Relaxed structures: Pnma LaScO3(111) on P4mm BaTiO3(210)

1 cell of LaScO3(111) on 2 of BaTiO3(210), with [10-1] along [001]; the film is strained by −0.2% and −1.8% in the plane and +0.8% along its normal. The learned potential PET-MAD placed the film on the substrate, for up to three pairs of terminations. DFT then relaxed up to 6 Å on each side of the interface, with the rest of the substrate held and the rest of the film rigid, and the same atoms of each slab alone.

The interface (22 Ba, 20 La, 126 O, 20 Sc and 22 Ti atoms), relaxed in r2SCAN+rVV10:
210
Lattice="-8.0758 0 0 -4.0379 -8.891 0 0 0 50.4" pbc="T T F"
O -10.15 -7.744 6.582
O -6.112 -7.744 6.582
Ba -8.103 -3.456 6.715
Ba -4.065 -3.456 6.715
O -8.145 -5.992 7.371
O -4.107 -5.992 7.371
O -6.101 -1.849 7.436
O -2.063 -1.849 7.436
Ti -10.059 -6.318 7.559
Ti -6.021 -6.318 7.559
Ba -12.102 -8.871 8.014
Ba -8.064 -8.871 8.014
O -6.12 -4.339 8.17
O -2.083 -4.339 8.17
Ti -6.029 -2.579 9.146
Ti -1.991 -2.579 9.146
O -10.14 -7.08 9.221
O -6.102 -7.08 9.221
O -8.152 -2.626 9.177
O -4.114 -2.626 9.177
Ba -8.067 -5.286 10.116
Ba -4.029 -5.286 10.116
O -6.122 -0.851 10.064
O -2.084 -0.851 10.064
O -8.175 -8.005 10.944
O -4.137 -8.005 10.944
Ti -9.999 -8.032 10.982
Ti -5.961 -8.032 10.982
O -6.105 -3.57 10.983
O -2.067 -3.57 10.983
O -10.139 -6.224 11.853
O -6.101 -6.224 11.853
Ba -8.063 -1.778 11.853
Ba -4.025 -1.778 11.853
Ti -10.026 -4.446 12.742
O -8.161 -4.446 12.742
Ti -5.989 -4.446 12.742
O -4.123 -4.446 12.742
O -6.101 0 12.742
O -2.063 0 12.742
Ba -8.063 -7.113 13.631
Ba -4.025 -7.113 13.631
O -6.101 -2.667 13.631
O -2.064 -2.667 13.631
O -10.139 -5.335 14.52
O -6.101 -5.335 14.52
O -8.161 -0.889 14.52
Ti -5.989 -0.889 14.52
O -4.123 -0.889 14.52
Ti -1.951 -0.889 14.52
O -10.139 -8.002 15.409
O -6.101 -8.002 15.409
Ba -8.063 -3.556 15.409
Ba -4.025 -3.556 15.409
Ti -10.026 -6.224 16.298
O -8.161 -6.224 16.298
Ti -5.989 -6.224 16.298
O -4.123 -6.224 16.298
O -6.101 -1.778 16.298
O -2.063 -1.778 16.298
O -6.101 -4.446 17.187
O -2.064 -4.446 17.187
Ba -8.063 0 17.187
Ba -4.025 0 17.187
O -10.139 -7.113 18.077
O -6.101 -7.113 18.077
O -8.161 -2.667 18.077
Ti -5.988 -2.667 18.077
O -4.123 -2.667 18.077
Ti -1.951 -2.667 18.077
Ba -8.063 -5.335 18.966
Ba -4.025 -5.335 18.966
O -6.101 -0.889 18.966
O -2.064 -0.889 18.966
Ti -10.026 -8.002 19.855
O -8.161 -8.002 19.855
Ti -5.988 -8.002 19.855
O -4.123 -8.002 19.855
O -6.101 -3.556 19.855
O -2.064 -3.556 19.855
O -10.135 -6.209 20.744
Ba -4.025 -1.765 20.723
O -6.114 -6.2 20.778
Ba -8.06 -1.757 20.751
O -10.139 -8.868 21.593
O -6.108 -8.838 21.612
Ti -10.018 -4.484 21.635
Ti -5.985 -4.4 21.609
O -4.14 -4.444 21.638
O -8.157 -4.449 21.656
Ba -8.075 -7.129 22.515
Ba -4.029 -7.108 22.498
O -6.099 -2.683 22.511
O -2.065 -2.655 22.475
O -4.1 -0.873 23.338
O -10.164 -5.296 23.4
Ti -1.989 -0.98 23.398
O -8.182 -0.873 23.411
Ti -5.921 -0.859 23.458
O -6.077 -5.298 23.584
O -10.265 -8.007 24.242
Ba -4.007 -3.573 24.289
Ba -8.105 -3.534 24.258
O -5.978 -8.057 24.425
O -2.03 -1.823 25.027
Ti -6.107 -6.434 25.145
O -6.139 -1.754 25.116
O -8.09 -6.142 25.163
Ti -9.944 -6.281 25.276
O -4.206 -6.198 25.424
La -7.997 -0.005 25.906
O -9.993 -4.625 26.247
O -10.079 -7.256 26.802
Sc -2.106 -2.561 26.944
O -8.094 -2.22 26.947
O -6.265 -6.496 27.06
O -4.136 -3.134 27.055
Sc -6.032 -2.47 27.074
O -2.429 -0.798 27.795
La -4.178 -5.377 27.876
La -8.308 -5.368 28.018
O -4.105 -8.211 28.222
O -5.879 -1.069 28.397
O -6.455 -3.932 28.461
Sc -6.135 -7.925 28.685
Sc -10.177 -7.952 28.772
O -1.744 -3.239 28.905
O -8.149 -7.644 29.187
O -10.443 -5.966 29.249
La -8.13 -1.626 29.475
La -3.864 -1.634 29.56
O -5.566 -6.267 29.852
O -4.123 -3.835 30.436
O -1.763 -0.233 30.413
Sc -6.13 -4.379 30.518
Sc -2.121 -4.398 30.576
O -8.16 -4.91 30.652
O -10.528 -8.438 30.761
O -6.701 -2.482 31.209
La -8.39 -7.1 31.582
La -4.291 -7.133 31.642
O -1.877 -2.839 31.95
O -4.152 -1.032 31.851
O -10.567 -5.64 32.186
Sc -6.174 -0.819 32.377
Sc -2.136 -0.821 32.377
O -5.82 -4.893 32.561
O -6.433 -7.692 32.803
O -8.197 -0.604 32.902
La -4.037 -3.396 33.093
La -7.994 -3.427 33.172
O -9.689 -8.052 33.532
O -5.845 -2.096 34.009
O -8.225 -5.625 34.061
Sc -10.246 -6.157 34.201
Sc -6.205 -6.157 34.2
O -4.188 -6.69 34.338
O -2.533 -1.334 34.388
O -2.725 -4.262 34.874
La -4.42 -8.887 35.233
La -4.337 -0.03 35.308
O -8.253 -2.817 35.502
O -5.979 -4.623 35.6
O -6.593 -7.425 35.837
Sc -6.238 -2.605 36.027
Sc -2.201 -2.604 36.027
O -9.922 -6.677 36.212
O -6.497 -0.586 36.454
O -4.223 -2.389 36.553
La -8.139 -5.181 36.744
La -4.02 -5.211 36.823
O -1.677 -0.946 37.183
O -4.251 -7.409 37.712
O -1.871 -3.88 37.66
Sc -10.307 -7.941 37.85
Sc -6.272 -7.942 37.852
O -8.29 -8.475 37.988
O -6.635 -3.119 38.039
O -6.827 -6.046 38.525
La -8.416 -1.806 38.938
La -4.479 -1.766 38.901
O -10.054 -6.378 39.221
O -4.268 -4.66 39.203
O -6.625 -0.319 39.444
Sc -6.316 -4.376 39.675
Sc -2.243 -4.364 39.686
O -5.945 -8.466 39.826
O -2.529 -2.366 40.096
O -8.316 -4.143 40.213
La -4.213 -6.972 40.295
La -8.156 -7.031 40.443
O -5.771 -2.721 40.783
O -6.118 -5.767 41.247
O -4.267 -0.292 41.304
O -8.316 -1.397 41.446
Sc -6.349 -0.816 41.52
Sc -2.206 -0.809 41.494
O -2.462 -4.814 41.807
O -10.749 -7.721 41.894
La -8.562 -3.433 42.517
La -4.559 -3.465 42.677
O -6.207 -8.125 42.847
Sc -10.557 -6.275 43.133
Sc -6.275 -6.115 43.227
O -2.703 -2.017 43.163
O -5.712 -1.406 43.367
O -8.518 -6.575 43.482
O -6.724 -4.179 43.494
O -4.324 -5.72 43.691
La -4.041 -0.07 43.837

The strained slab of Pnma LaScO3(111) alone (20 La, 60 O and 20 Sc atoms), relaxed in r2SCAN+rVV10:
100
Lattice="-8.0758 0 0 -4.0379 -8.891 0 0 0 30.72" pbc="T T F"
La -4.446 -8.541 6.574
O -8.044 -2.026 6.809
O -9.867 -4.593 6.919
O -10.724 -7.354 7.083
Sc -2.02 -2.659 7.241
O -5.803 -6.693 7.335
O -4.148 -2.982 7.295
Sc -6.119 -2.517 7.393
O -2.298 -0.684 7.796
La -4.009 -5.285 8.071
La -8.316 -5.436 8.232
O -6.57 -3.878 8.723
O -5.917 -1.117 8.695
O -4.15 -8.386 8.901
Sc -10.238 -7.966 8.977
Sc -6.151 -7.872 9.043
O -1.778 -3.092 9.206
O -8.183 -7.709 9.385
O -10.401 -5.96 9.54
La -3.854 -1.602 9.803
La -8.115 -1.626 9.903
O -5.633 -6.266 10.203
O -4.13 -3.83 10.65
O -1.897 -0.303 10.688
Sc -6.135 -4.392 10.806
O -8.176 -4.881 10.941
Sc -2.119 -4.39 10.858
O -10.492 -8.428 11.075
O -6.678 -2.497 11.536
La -8.405 -7.115 11.841
La -4.275 -7.131 11.921
O -4.158 -1.029 12.137
O -1.884 -2.836 12.236
O -10.574 -5.637 12.472
Sc -6.181 -0.816 12.663
Sc -2.143 -0.818 12.663
O -5.827 -4.89 12.847
O -6.44 -7.689 13.089
O -8.204 -0.601 13.189
La -4.044 -3.393 13.38
La -8.001 -3.424 13.458
O -9.696 -8.049 13.819
O -8.232 -5.622 14.347
O -5.851 -2.093 14.296
Sc -10.253 -6.154 14.487
Sc -6.212 -6.154 14.486
O -4.195 -6.687 14.624
O -2.539 -1.331 14.675
O -2.732 -4.258 15.16
La -4.427 -8.884 15.52
La -4.344 -0.027 15.595
O -8.26 -2.814 15.788
O -5.986 -4.62 15.887
O -6.6 -7.422 16.123
Sc -6.245 -2.602 16.314
Sc -2.207 -2.601 16.314
O -9.929 -6.674 16.498
O -6.504 -0.583 16.74
O -4.23 -2.386 16.839
La -8.146 -5.178 17.03
La -4.027 -5.208 17.109
O -1.684 -0.943 17.469
O -1.878 -3.877 17.946
O -4.258 -7.406 17.998
Sc -10.314 -7.938 18.137
Sc -6.279 -7.939 18.138
O -8.297 -8.472 18.275
O -6.641 -3.116 18.325
O -6.834 -6.043 18.811
La -8.423 -1.803 19.224
La -4.485 -1.763 19.187
O -10.06 -6.375 19.508
O -4.274 -4.657 19.489
O -6.632 -0.316 19.73
Sc -6.323 -4.373 19.962
Sc -2.249 -4.361 19.973
O -5.952 -8.463 20.112
O -2.535 -2.363 20.382
O -8.322 -4.14 20.499
La -4.22 -6.969 20.581
La -8.163 -7.028 20.729
O -5.778 -2.717 21.069
O -6.125 -5.764 21.533
O -4.274 -0.288 21.59
O -8.322 -1.394 21.732
Sc -6.356 -0.813 21.807
Sc -2.213 -0.806 21.78
O -2.469 -4.811 22.093
O -10.756 -7.718 22.181
La -8.569 -3.43 22.803
La -4.566 -3.462 22.964
O -6.214 -8.122 23.133
Sc -10.564 -6.272 23.419
O -2.71 -2.014 23.449
Sc -6.282 -6.112 23.513
O -5.719 -1.403 23.653
O -8.525 -6.572 23.768
O -6.731 -4.176 23.78
O -4.33 -5.717 23.977
La -4.048 -0.067 24.124

The interface (22 Ba, 20 La, 126 O, 20 Sc and 22 Ti atoms), relaxed in r2SCAN+rVV10:
210
Lattice="-8.0758 0 0 -4.0379 -8.891 0 0 0 50.4" pbc="T T F"
O -10.15 -7.744 6.537
O -6.112 -7.744 6.537
Ba -8.103 -3.456 6.669
Ba -4.065 -3.456 6.669
O -8.145 -5.992 7.325
O -4.107 -5.992 7.325
O -6.101 -1.849 7.391
O -2.063 -1.849 7.391
Ti -10.059 -6.318 7.514
Ti -6.021 -6.318 7.514
Ba -12.102 -8.871 7.968
Ba -8.064 -8.871 7.968
O -6.12 -4.339 8.124
O -2.083 -4.339 8.124
O -8.152 -2.626 9.132
Ti -6.029 -2.579 9.1
O -4.114 -2.626 9.132
Ti -1.991 -2.579 9.1
O -10.14 -7.08 9.175
O -6.102 -7.08 9.175
O -6.122 -0.851 10.018
O -2.084 -0.851 10.018
Ba -8.067 -5.286 10.071
Ba -4.029 -5.286 10.071
Ti -9.999 -8.032 10.937
O -8.175 -8.005 10.898
Ti -5.961 -8.032 10.937
O -4.137 -8.005 10.898
O -6.105 -3.57 10.937
O -2.067 -3.57 10.937
O -10.139 -6.224 11.807
O -6.101 -6.224 11.807
Ba -8.063 -1.778 11.807
Ba -4.025 -1.778 11.807
Ti -10.026 -4.446 12.696
O -8.161 -4.446 12.696
Ti -5.989 -4.446 12.696
O -4.123 -4.446 12.696
O -6.101 0 12.696
O -2.063 0 12.696
Ba -8.063 -7.113 13.586
Ba -4.025 -7.113 13.586
O -6.101 -2.667 13.586
O -2.064 -2.667 13.586
O -10.139 -5.335 14.475
O -6.101 -5.335 14.475
O -8.161 -0.889 14.475
Ti -5.989 -0.889 14.475
O -4.123 -0.889 14.475
Ti -1.951 -0.889 14.475
O -10.139 -8.002 15.364
O -6.101 -8.002 15.364
Ba -8.063 -3.556 15.364
Ba -4.025 -3.556 15.364
Ti -10.026 -6.224 16.253
O -8.161 -6.224 16.253
Ti -5.989 -6.224 16.253
O -4.123 -6.224 16.253
O -6.101 -1.778 16.253
O -2.063 -1.778 16.253
O -6.101 -4.446 17.142
O -2.064 -4.446 17.142
Ba -8.063 0 17.142
Ba -4.025 0 17.142
O -10.139 -7.113 18.031
O -6.101 -7.113 18.031
O -8.161 -2.667 18.031
Ti -5.988 -2.667 18.031
O -4.123 -2.667 18.031
Ti -1.951 -2.667 18.031
Ba -8.063 -5.335 18.92
Ba -4.025 -5.335 18.92
O -6.101 -0.889 18.92
O -2.064 -0.889 18.92
Ti -10.026 -8.002 19.809
O -8.161 -8.002 19.809
Ti -5.988 -8.002 19.809
O -4.123 -8.002 19.809
O -6.101 -3.556 19.809
O -2.064 -3.556 19.809
O -10.133 -6.207 20.703
O -6.114 -6.204 20.726
Ba -8.055 -1.754 20.706
Ba -4.029 -1.763 20.683
O -10.133 -8.869 21.548
O -6.114 -8.842 21.567
Ti -10.007 -4.482 21.578
O -4.141 -4.45 21.588
O -8.158 -4.447 21.588
Ti -5.99 -4.402 21.564
O -2.052 -2.649 22.421
Ba -8.074 -7.132 22.484
Ba -4.021 -7.101 22.451
O -6.104 -2.688 22.476
Ti -1.979 -0.976 23.346
O -4.103 -0.887 23.326
O -10.122 -5.297 23.375
O -8.173 -0.826 23.358
Ti -5.935 -0.84 23.429
O -6.137 -5.303 23.508
O -10.214 -7.986 24.179
Ba -3.995 -3.55 24.197
Ba -8.103 -3.549 24.22
O -5.986 -8.058 24.376
O -1.933 -1.83 24.975
Ti -6.062 -6.422 25.075
O -6.264 -1.69 25.1
Ti -9.984 -6.29 25.225
O -8.102 -6.181 25.24
O -4.185 -6.151 25.193
La -8.072 -0.064 25.876
O -10.049 -4.66 26.236
O -4.085 -3.008 26.739
O -10.459 -7.273 26.753
Sc -2.103 -2.504 26.93
O -6.037 -6.445 26.999
O -8.039 -2.751 27.025
Sc -5.981 -2.451 27.05
O -1.708 -0.598 27.459
La -3.993 -5.254 27.706
La -8.065 -5.199 27.822
O -5.949 -1.005 28.317
O -5.913 -3.937 28.457
Sc -10.067 -7.895 28.717
Sc -6.093 -7.889 28.666
O -8.082 -7.393 28.765
O -2.257 -3.003 28.928
O -4.036 -8.153 29.027
O -10.484 -5.909 29.316
La -8.286 -1.6 29.638
La -4.183 -1.734 29.874
O -5.79 -6.301 30.045
O -8.11 -4.549 30.08
O -2.403 -0.248 30.329
Sc -6.12 -4.311 30.522
Sc -2.027 -4.281 30.56
O -9.773 -8.383 30.748
O -4.08 -4.048 30.974
O -6.369 -2.295 30.954
La -7.985 -6.889 31.255
La -3.857 -6.928 31.289
O -1.52 -2.634 31.685
O -9.79 -5.587 32.154
O -8.133 -0.225 32.205
Sc -6.113 -0.758 32.344
Sc -2.078 -0.758 32.345
O -6.478 -4.826 32.533
O -4.096 -1.291 32.482
O -6.671 -7.753 33.018
La -4.328 -3.488 33.377
La -8.283 -3.522 33.453
O -4.123 -6.308 33.646
O -9.925 -8.115 33.745
O -6.501 -2.026 33.981
Sc -10.184 -6.097 34.172
Sc -6.146 -6.096 34.172
O -1.754 -1.278 34.356
O -2.367 -4.077 34.598
O -8.169 -5.88 34.697
La -4.009 -8.673 34.888
La -7.965 -8.703 34.967
O -5.623 -4.437 35.327
O -5.816 -7.372 35.804
O -4.159 -2.01 35.856
Sc -6.18 -2.542 35.996
Sc -2.139 -2.542 35.995
O -8.198 -3.076 36.133
O -10.58 -6.61 36.183
O -6.735 -0.647 36.669
La -8.43 -5.272 37.028
La -4.309 -5.306 37.103
O -8.225 -8.093 37.297
O -1.913 -1.009 37.395
O -2.527 -3.81 37.632
Sc -10.248 -7.88 37.822
Sc -6.21 -7.882 37.822
O -5.856 -3.063 38.007
O -6.469 -5.862 38.249
O -4.195 -7.665 38.348
La -4.073 -1.566 38.539
La -8.03 -1.597 38.618
O -9.735 -6.196 38.931
O -5.947 -0.292 39.393
O -8.261 -3.808 39.511
Sc -6.238 -4.306 39.621
Sc -2.223 -4.304 39.673
O -6.469 -8.392 39.783
O -4.224 -4.884 39.801
O -2.749 -2.436 40.273
La -8.317 -7.073 40.565
La -4.515 -7.094 40.679
O -6.055 -2.754 40.962
O -8.259 -1.013 41.08
O -6.588 -5.617 41.264
Sc -2.212 -0.831 41.426
Sc -6.206 -0.736 41.471
O -4.214 -0.3 41.572
O -9.837 -4.829 41.744
O -10.522 -7.584 41.766
La -8.114 -3.255 42.267
La -4.379 -3.398 42.447
O -6.045 -8.016 42.681
Sc -10.315 -6.181 43.072
O -2.565 -1.999 43.144
Sc -6.336 -6.044 43.231
O -4.211 -5.704 43.159
O -5.738 -1.337 43.385
O -6.546 -4.103 43.553
O -8.388 -6.676 43.684
La -3.939 -0.15 43.883

The strained slab of Pnma LaScO3(111) alone (20 La, 60 O and 20 Sc atoms), relaxed in r2SCAN+rVV10:
100
Lattice="-8.0758 0 0 -4.0379 -8.891 0 0 0 30.72" pbc="T T F"
La -4.318 -8.623 6.563
O -4.037 -2.951 6.715
O -9.706 -4.514 6.905
O -7.915 -2.155 6.969
O -10.735 -7.297 7.056
Sc -2.081 -2.583 7.188
O -5.637 -6.676 7.255
Sc -5.883 -2.424 7.291
O -2.11 -0.582 7.607
La -3.8 -5.223 7.777
La -7.878 -5.251 7.921
O -5.707 -0.983 8.535
O -5.88 -3.866 8.629
Sc -10.079 -7.885 8.899
Sc -6.134 -7.878 8.929
O -8.103 -7.31 8.96
O -4.078 -8.383 9.145
O -2.259 -2.955 9.169
O -10.625 -5.971 9.636
La -8.27 -1.659 9.969
La -4.149 -1.721 10.134
O -8.105 -4.538 10.218
O -5.811 -6.317 10.312
O -2.41 -0.221 10.606
Sc -6.104 -4.329 10.745
Sc -2.029 -4.314 10.76
O -9.793 -8.389 10.975
O -4.082 -4.05 11.224
O -6.381 -2.32 11.215
La -8.002 -6.893 11.487
La -3.867 -6.927 11.527
O -1.526 -2.646 11.912
O -9.792 -5.585 12.391
O -8.135 -0.223 12.443
Sc -6.115 -0.755 12.582
Sc -2.079 -0.755 12.583
O -4.097 -1.289 12.72
O -6.48 -4.823 12.77
O -6.672 -7.751 13.256
La -4.33 -3.486 13.615
La -8.284 -3.519 13.69
O -4.125 -6.306 13.884
O -9.927 -8.113 13.982
O -6.503 -2.023 14.219
Sc -10.185 -6.095 14.409
Sc -6.148 -6.093 14.409
O -1.756 -1.276 14.594
O -2.369 -4.075 14.836
O -8.171 -5.878 14.935
La -4.011 -8.67 15.126
La -7.967 -8.701 15.205
O -5.625 -4.435 15.565
O -5.818 -7.37 16.042
O -4.161 -2.008 16.094
Sc -6.181 -2.54 16.233
Sc -2.141 -2.54 16.233
O -10.582 -6.608 16.421
O -8.199 -3.073 16.37
O -6.737 -0.645 16.906
La -8.432 -5.27 17.266
La -4.311 -5.304 17.341
O -8.227 -8.091 17.535
O -1.915 -1.006 17.633
O -2.529 -3.808 17.869
Sc -10.25 -7.878 18.06
Sc -6.212 -7.879 18.06
O -5.858 -3.06 18.244
O -6.471 -5.86 18.487
O -4.197 -7.663 18.586
La -4.075 -1.564 18.777
La -8.031 -1.594 18.855
O -9.736 -6.194 19.169
O -5.949 -0.289 19.63
O -8.263 -3.805 19.748
Sc -6.239 -4.303 19.859
Sc -2.225 -4.302 19.911
O -6.471 -8.39 20.021
O -4.226 -4.882 20.039
O -2.75 -2.433 20.51
La -8.318 -7.071 20.803
La -4.516 -7.091 20.916
O -6.056 -2.752 21.199
O -8.261 -1.011 21.318
O -6.589 -5.614 21.502
Sc -2.214 -0.829 21.664
Sc -6.207 -0.734 21.709
O -4.215 -0.298 21.81
O -10.524 -7.582 22.004
O -9.838 -4.827 21.982
La -8.115 -3.253 22.504
La -4.38 -3.396 22.684
O -6.046 -8.013 22.918
Sc -10.317 -6.179 23.31
O -4.213 -5.702 23.397
O -2.567 -1.997 23.381
Sc -6.338 -6.041 23.468
O -5.74 -1.335 23.623
O -6.548 -4.101 23.791
O -8.39 -6.674 23.922
La -3.941 -0.148 24.12

The interface (22 Ba, 20 La, 126 O, 20 Sc and 22 Ti atoms), relaxed in r2SCAN+rVV10:
210
Lattice="-8.0758 0 0 -4.0379 -8.891 0 0 0 51.2" pbc="T T F"
O -8.236 -6.29 6.616
O -4.198 -6.29 6.616
Ti -10.056 -6.02 7.048
Ti -6.018 -6.02 7.048
O -6.081 -1.599 7.059
O -2.043 -1.599 7.059
Ba -8.084 -0.079 7.697
Ba -4.046 -0.079 7.697
O -6.101 -4.453 7.795
O -2.063 -4.453 7.795
O -10.162 -7.11 8.45
O -6.124 -7.11 8.45
Ti -5.993 -2.558 8.504
Ti -1.955 -2.558 8.504
O -8.168 -2.629 8.73
O -4.13 -2.629 8.73
Ba -8.071 -5.245 9.637
Ba -4.033 -5.245 9.637
O -6.126 -0.833 9.607
O -2.088 -0.833 9.607
O -8.183 -7.985 10.4
O -4.145 -7.985 10.4
Ti -10.019 -8.071 10.538
Ti -5.981 -8.071 10.538
O -6.108 -3.618 10.551
O -2.07 -3.618 10.551
O -10.153 -6.266 11.323
O -6.115 -6.266 11.323
Ba -8.065 -1.837 11.319
Ba -4.027 -1.837 11.319
Ti -10.026 -4.446 12.251
O -8.161 -4.446 12.251
Ti -5.989 -4.446 12.251
O -4.123 -4.446 12.251
O -6.101 0 12.251
O -2.063 0 12.251
Ba -8.063 -7.113 13.14
Ba -4.025 -7.113 13.14
O -6.101 -2.667 13.14
O -2.064 -2.667 13.14
O -10.139 -5.335 14.029
O -6.101 -5.335 14.029
O -8.161 -0.889 14.029
Ti -5.989 -0.889 14.029
O -4.123 -0.889 14.029
Ti -1.951 -0.889 14.029
O -10.139 -8.002 14.918
O -6.101 -8.002 14.918
Ba -8.063 -3.556 14.918
Ba -4.025 -3.556 14.918
Ti -10.026 -6.224 15.807
O -8.161 -6.224 15.807
Ti -5.989 -6.224 15.807
O -4.123 -6.224 15.807
O -6.101 -1.778 15.807
O -2.063 -1.778 15.807
O -6.101 -4.446 16.696
O -2.064 -4.446 16.696
Ba -8.063 0 16.696
Ba -4.025 0 16.696
O -10.139 -7.113 17.585
O -6.101 -7.113 17.585
O -8.161 -2.667 17.585
Ti -5.988 -2.667 17.585
O -4.123 -2.667 17.585
Ti -1.951 -2.667 17.585
Ba -8.063 -5.335 18.475
Ba -4.025 -5.335 18.475
O -6.101 -0.889 18.475
O -2.064 -0.889 18.475
Ti -10.026 -8.002 19.364
O -8.161 -8.002 19.364
Ti -5.988 -8.002 19.364
O -4.123 -8.002 19.364
O -6.101 -3.556 19.364
O -2.064 -3.556 19.364
O -10.143 -6.201 20.267
O -6.105 -6.2 20.255
Ba -8.082 -1.764 20.253
Ba -4.006 -1.762 20.26
O -10.142 -8.867 21.082
O -6.105 -8.85 21.144
Ti -5.973 -4.407 21.077
Ti -10.018 -4.476 21.181
O -8.168 -4.439 21.181
O -4.136 -4.437 21.175
Ba -8.091 -7.156 22.013
Ba -4.007 -7.137 22.005
O -6.124 -2.69 21.994
O -2.077 -2.668 22.07
O -10.138 -5.309 22.946
O -6.124 -5.31 22.937
O -8.179 -0.898 22.891
Ti -5.995 -0.944 22.937
O -4.095 -0.918 22.919
Ti -1.967 -0.971 22.97
O -10.16 -8.024 23.777
Ba -8.031 -3.586 23.834
Ba -4.026 -3.591 23.939
O -6.173 -8.044 23.989
Ti -6.018 -6.185 24.526
O -6.107 -1.734 24.566
O -8.199 -6.375 24.685
O -4.197 -6.3 24.685
O -2 -1.767 24.718
Ti -9.997 -6.266 24.776
Ba -12.008 -8.827 25.432
Ba -4.111 -0.132 25.509
O -2.291 -4.637 25.661
O -6.388 -4.883 25.781
O -10.159 -7.211 26.57
La -1.403 -2.701 27.033
Sc -2.913 -5.503 27.54
O -7.596 -1.131 27.617
Sc -6.86 -5.314 27.726
O -8.857 -4.851 27.845
O -2.85 -0.697 27.802
O -4.898 -6.111 27.952
O -3.261 -3.632 28.339
La -5.171 -8.249 28.883
La -9.242 -8.146 28.882
O -6.642 -3.93 29.116
O -7.356 -6.813 29.226
O -9.109 -2.291 29.398
Sc -7.086 -1.928 29.435
Sc -3.078 -1.919 29.54
O -10.642 -6.207 29.556
O -5.057 -1.557 29.863
O -11.332 -8.862 30.108
La -8.973 -4.524 30.235
La -4.735 -4.579 30.267
O -2.539 -0.284 30.709
O -5.03 -6.777 31.16
O -2.824 -3.24 31.153
Sc -7.062 -7.262 31.344
O -9.074 -7.782 31.43
Sc -11.095 -7.292 31.375
O -7.335 -2.443 31.552
O -7.594 -5.394 32.01
La -5.282 -1.148 32.328
La -1.128 -1.176 32.401
O -5.067 -3.938 32.625
O -2.793 -5.744 32.724
O -11.483 -8.546 32.96
Sc -7.091 -3.725 33.151
Sc -3.052 -3.726 33.151
O -6.736 -7.798 33.335
O -3.311 -1.707 33.577
O -9.113 -3.51 33.676
La -8.91 -6.332 33.946
La -4.953 -6.302 33.867
O -6.567 -2.067 34.306
O -9.141 -8.53 34.835
O -6.761 -5.001 34.783
Sc -7.124 -0.172 34.975
Sc -3.083 -0.171 34.974
O -1.066 -0.705 35.112
O -3.449 -4.24 35.163
O -3.641 -7.167 35.648
La -9.374 -2.902 36.007
La -5.253 -2.936 36.082
O -9.169 -5.722 36.276
O -6.895 -7.529 36.375
O -3.471 -1.439 36.611
Sc -7.154 -5.511 36.802
Sc -3.117 -5.51 36.802
O -6.8 -0.692 36.986
O -7.413 -3.491 37.228
O -5.14 -5.294 37.327
La -9.055 -8.087 37.518
La -4.936 -8.117 37.597
O -2.593 -3.851 37.957
O -10.863 -6.786 38.434
O -1.13 -1.424 38.486
Sc -7.185 -1.956 38.625
Sc -3.15 -1.956 38.626
O -7.551 -6.024 38.813
O -5.168 -2.49 38.763
O -3.705 -0.061 39.299
La -9.332 -4.711 39.712
La -5.394 -4.671 39.675
O -5.184 -7.566 39.977
O -6.932 -0.392 39.995
O -7.541 -3.224 40.218
Sc -7.232 -7.282 40.45
Sc -11.234 -7.27 40.461
O -2.823 -2.48 40.6
O -3.445 -5.272 40.87
O -9.232 -7.048 40.987
La -1.091 -0.987 41.069
La -5.035 -1.045 41.217
O -6.688 -5.626 41.557
O -7.034 -8.672 42.021
O -5.184 -3.197 42.078
O -9.232 -4.303 42.22
Sc -7.265 -3.721 42.295
Sc -3.122 -3.715 42.268
O -11.454 -7.72 42.581
O -7.627 -1.736 42.669
La -9.478 -6.338 43.291
La -5.475 -6.37 43.452
O -3.085 -2.139 43.621
O -3.619 -4.923 43.937
Sc -7.435 -0.29 43.907
Sc -3.153 -0.129 44.001
O -6.628 -4.312 44.141
O -7.64 -7.085 44.268
O -5.397 -0.59 44.256
O -5.24 -8.626 44.465
La -4.957 -2.975 44.612
